Relaxed structures: I41/amd Sn(101) on Cmcm TaB(001)

3 cells of Sn(101) on 4 of TaB(001), with [10-1] along [310]; the film is strained by −1.1% and −1.5% in the plane and +1.5% along its normal. The learned potential PET-MAD placed the film on the substrate, for up to three pairs of terminations. DFT then relaxed up to 6 Å on each side of the interface, with the rest of the substrate held and the rest of the film rigid, and the same atoms of each slab alone.

The interface (32 B, 30 Sn and 32 Ta atoms), relaxed in r2SCAN+rVV10:
94
Lattice="4.9093 4.3318 0 -8.1821 4.3318 0 0 0 38.4" pbc="T T F"
Ta 0 1.196 6.701
Ta -4.909 5.528 6.701
Ta -1.636 5.528 6.701
Ta 1.637 5.528 6.701
B -6.545 3.909 6.757
B -3.272 3.909 6.757
B 0.001 3.909 6.757
B 3.274 3.909 6.757
Ta -4.908 3.066 8.191
Ta -1.635 3.066 8.191
Ta 1.637 3.066 8.191
Ta -3.272 7.398 8.191
B -6.546 4.881 8.269
B -3.273 4.881 8.269
B -0.001 4.881 8.269
B 3.272 4.881 8.269
Ta 0 1.261 9.816
B -6.546 3.812 9.824
B -3.273 3.812 9.824
B 0 3.812 9.824
B 3.273 3.812 9.824
Ta -4.91 5.593 9.816
Ta -1.637 5.593 9.816
Ta 1.636 5.593 9.816
Ta -4.909 3.071 11.39
Ta -1.636 3.071 11.39
Ta 1.636 3.071 11.39
B -6.546 4.854 11.39
B -3.273 4.854 11.39
B 0 4.854 11.39
B 3.273 4.854 11.39
Ta -3.273 7.402 11.39
Ta -0.001 1.257 12.969
B -6.546 3.818 12.963
B -3.272 3.819 12.965
B -0.003 3.817 12.964
B 3.272 3.816 12.964
Ta -4.908 5.593 12.971
Ta -1.635 5.591 12.973
Ta 1.634 5.587 12.971
Ta -4.909 3.078 14.545
Ta -1.64 3.076 14.549
Ta 1.633 3.077 14.546
B -0.007 4.85 14.528
B -6.541 4.854 14.527
B -3.272 4.853 14.533
B 3.275 4.855 14.529
Ta -3.271 7.409 14.552
Ta 0.012 1.268 16.134
B -6.543 3.786 16.11
B -3.254 3.783 16.125
B -0.02 3.784 16.12
B 3.267 3.789 16.109
Ta -4.899 5.604 16.134
Ta -1.642 5.605 16.136
Ta 1.622 5.605 16.128
B 3.279 4.849 17.524
B -6.57 4.802 17.583
B -3.262 4.823 17.6
B 0.025 4.835 17.569
Ta -4.892 3.11 17.675
Ta 1.624 3.107 17.68
Ta -3.279 7.458 17.738
Ta -1.632 3.071 17.773
Sn -5.109 5.592 19.335
Sn -1.469 5.586 19.308
Sn 2.81 4.905 19.752
Sn 0.249 2.993 20.175
Sn -3.514 3.139 20.292
Sn -2.997 7.81 20.731
Sn -0.101 5.61 22.166
Sn -4.531 6.065 22.548
Sn -0.529 1.631 22.682
Sn -2.43 3.994 23.082
Sn -6.381 3.863 23.233
Sn 2.121 4.133 23.407
Sn -3.881 2.577 25.346
Sn 0.483 2.577 25.346
Sn -3.335 6.908 25.346
Sn -5.522 4.978 26.066
Sn -1.158 4.978 26.066
Sn 3.205 4.978 26.066
Sn -2.788 3.536 28.149
Sn 1.576 3.536 28.149
Sn -2.242 7.868 28.149
Sn -0.604 1.613 28.957
Sn -4.423 5.945 28.957
Sn -0.059 5.945 28.957
Sn -6.186 4.393 30.94
Sn -1.822 4.393 30.94
Sn 2.541 4.393 30.94
Sn -3.992 2.48 31.713
Sn 0.372 2.48 31.713
Sn -3.446 6.811 31.713

The slab of Cmcm TaB(001) alone (32 B and 32 Ta atoms), relaxed in r2SCAN+rVV10:
64
Lattice="4.9093 4.3318 0 -8.1821 4.3318 0 0 0 24" pbc="T T F"
Ta 0 1.196 6.526
Ta -4.909 5.528 6.526
Ta -1.636 5.528 6.526
Ta 1.637 5.528 6.526
B -6.545 3.909 6.582
B -3.272 3.909 6.582
B 0.001 3.909 6.582
B 3.274 3.909 6.582
Ta -4.908 3.066 8.016
Ta -1.635 3.066 8.016
Ta 1.637 3.066 8.016
Ta -3.272 7.398 8.016
B -6.546 4.881 8.094
B -3.273 4.881 8.094
B -0.001 4.881 8.094
B 3.272 4.881 8.094
Ta 0 1.261 9.641
B -6.546 3.812 9.649
B -3.273 3.812 9.649
B 0 3.812 9.649
B 3.273 3.812 9.649
Ta -4.91 5.593 9.641
Ta -1.637 5.593 9.641
Ta 1.636 5.593 9.641
Ta -4.909 3.071 11.214
Ta -1.636 3.071 11.214
Ta 1.636 3.071 11.214
B -6.546 4.854 11.214
B -3.273 4.854 11.214
B 0 4.854 11.214
B 3.273 4.854 11.214
Ta -3.273 7.402 11.214
Ta -0.001 1.256 12.799
B -6.547 3.821 12.78
B -3.274 3.821 12.78
B -0.001 3.821 12.78
B 3.272 3.821 12.78
Ta -4.91 5.588 12.799
Ta -1.637 5.588 12.799
Ta 1.636 5.588 12.799
Ta -4.913 3.081 14.367
Ta -1.64 3.081 14.367
Ta 1.633 3.082 14.367
B -6.548 4.858 14.361
B -3.275 4.858 14.361
B -0.002 4.858 14.361
B 3.271 4.858 14.361
Ta -3.276 7.413 14.367
B -6.548 3.796 15.904
B -3.275 3.796 15.904
B -0.002 3.796 15.904
B 3.271 3.796 15.904
Ta 0 1.276 15.988
Ta -4.909 5.607 15.988
Ta -1.636 5.608 15.988
Ta 1.637 5.607 15.988
Ta -4.909 3.136 17.439
Ta -1.636 3.136 17.439
Ta 1.637 3.136 17.439
B -6.546 4.765 17.419
B -3.273 4.765 17.419
B -0.001 4.765 17.419
B 3.272 4.765 17.419
Ta -3.273 7.468 17.439

The strained slab of I41/amd Sn(101) alone (30 Sn atoms), relaxed in r2SCAN+rVV10:
30
Lattice="4.9093 4.3318 0 -8.1821 4.3318 0 0 0 25.6" pbc="T T F"
Sn -5.353 5.125 6.8
Sn -0.993 5.124 6.796
Sn 3.369 5.121 6.824
Sn -3.172 3.203 7.607
Sn 1.182 3.193 7.601
Sn -2.622 7.531 7.606
Sn -4.395 5.975 9.545
Sn -0.032 5.972 9.542
Sn -0.572 1.645 9.561
Sn -6.571 4.069 10.405
Sn -2.212 4.073 10.404
Sn 2.152 4.071 10.398
Sn -3.841 2.624 12.456
Sn 0.522 2.624 12.456
Sn -3.296 6.956 12.456
Sn -5.483 5.026 13.176
Sn -1.119 5.026 13.176
Sn 3.244 5.026 13.176
Sn -2.748 3.584 15.26
Sn 1.615 3.584 15.26
Sn -2.203 7.915 15.26
Sn -0.565 1.661 16.067
Sn -4.383 5.992 16.067
Sn -0.02 5.992 16.067
Sn -6.147 4.441 18.05
Sn -1.783 4.441 18.05
Sn 2.58 4.441 18.05
Sn -3.953 2.527 18.823
Sn 0.411 2.527 18.823
Sn -3.407 6.859 18.823
